Relaxed surfaces of AlPN2O (C2/c)

Miller indices refer to the conventional cell with roughly a = 9.0 Å, b = 8.4 Å, c = 4.8 Å, beta = 101.5°. A slab's termination, or an adsorbate's site, needn't be the most stable one. Unless it was free, the lattice is the bulk crystal's, which may come from another functional.

A (010) slab (12 Al, 24 N, 12 O and 12 P atoms), relaxed in r2SCAN:
60
Lattice="4.8055 0 0 1.8362 8.8278 0 0 0 26.2242" pbc="T T F"
O 1.2 3.302 6.937
O 3.039 5.526 6.937
Al 4.522 4.414 7.383
N 2.088 1.019 8.118
P 1.975 2.594 8.104
P 2.264 6.234 8.104
N 2.151 7.808 8.118
N 3.562 3.117 8.26
N 5.482 5.711 8.26
Al 3.604 0 8.408
N 1.158 3.187 9.449
N 3.081 5.641 9.449
Al 1.201 0 9.527
P 4.428 2.638 9.609
P 4.616 6.19 9.609
N 4.414 1.043 9.76
N 4.631 7.785 9.76
O 3.741 3.37 10.817
Al 2.119 4.414 10.755
O 5.304 5.457 10.817
O 1.972 1.054 11.167
O 2.267 7.773 11.167
Al 3.604 0 11.28
N 1.335 3.382 12.294
N 2.904 5.446 12.294
P 1.289 1.77 12.386
Al 4.522 4.414 12.403
P 2.95 7.058 12.386
N 4.534 1.246 12.527
N 4.51 7.582 12.527
N 2.131 1.246 13.697
N 2.108 7.582 13.697
P 3.691 1.77 13.839
Al 2.119 4.414 13.821
P 5.353 7.058 13.839
N 3.738 3.382 13.93
N 5.306 5.446 13.93
Al 1.201 0 14.944
O 4.375 1.054 15.057
O 4.669 7.773 15.057
O 1.338 3.37 15.407
O 2.901 5.457 15.407
Al 4.522 4.414 15.469
N 2.011 1.043 16.464
N 2.228 7.785 16.464
P 2.026 2.638 16.615
P 2.213 6.19 16.615
Al 3.604 0 16.697
N 3.56 3.187 16.775
N 5.484 5.641 16.775
Al 1.201 0 17.817
N 1.16 3.117 17.964
N 3.079 5.711 17.964
N 4.491 1.019 18.107
P 4.378 2.594 18.12
P 4.667 6.234 18.12
N 4.554 7.808 18.107
Al 2.119 4.414 18.841
O 3.603 3.302 19.288
O 5.442 5.526 19.288

A (11-1) slab (12 Al, 24 N, 12 O and 12 P atoms), relaxed in r2SCAN:
60
Lattice="6.1652 0 0 -0.2873 7.2247 0 0 0 26.2632" pbc="T T F"
O 3.88 2.015 6.823
N 1.008 1.492 7.221
P 2.481 2.01 7.559
Al 5.496 2.137 7.621
N 2.35 3.674 7.832
O 0.617 5.913 7.756
P 0.962 4.547 8.394
N 5.729 3.735 8.608
N 2.794 0.769 8.715
Al 0.955 0.223 8.791
Al 3.578 4.451 9.145
N 5.392 1.138 9.254
P 4.017 0.392 9.724
N 1.805 4.996 9.703
O 4.115 6.09 9.762
O 1.507 2.363 10.354
Al 5.854 2.736 10.403
N 3.929 3.368 10.654
N 0.578 6.858 10.943
P 1.216 5.37 11.121
N 3.449 0.847 11.241
P 2.759 2.344 11.229
N 0.119 4.287 11.582
Al 4.429 4.794 11.863
O 2.516 5.488 12.03
O 5.917 1.697 12.097
P 0.182 0.198 12.306
N 2.282 2.76 12.759
N 4.845 6.455 12.758
Al 2.978 7.063 13.01
Al 0.324 3.166 13.253
N 1.308 0.245 13.505
N 4.623 3.774 13.505
P 3.408 2.806 13.957
O 3.838 1.307 14.166
O 0.787 4.741 14.233
Al 5.039 5.434 14.4
N 3.184 5.942 14.681
P 0.831 0.66 15.034
N 0.141 2.157 15.022
P 2.087 4.859 15.143
N 2.725 3.371 15.32
N 5.539 6.861 15.609
Al 3.902 0.268 15.86
O 2.083 0.641 15.909
P 5.738 2.612 16.539
O 5.353 4.139 16.501
N 1.498 5.233 16.561
N 4.363 1.866 17.009
Al 5.89 5.778 17.118
N 0.796 2.236 17.548
Al 2.635 2.781 17.472
N 3.739 6.493 17.656
P 2.341 5.681 17.869
N 0.952 6.555 18.431
O 2.685 4.316 18.507
Al 4.259 0.867 18.642
P 1.109 0.994 18.704
N 2.582 1.512 19.042
O 5.875 0.989 19.44
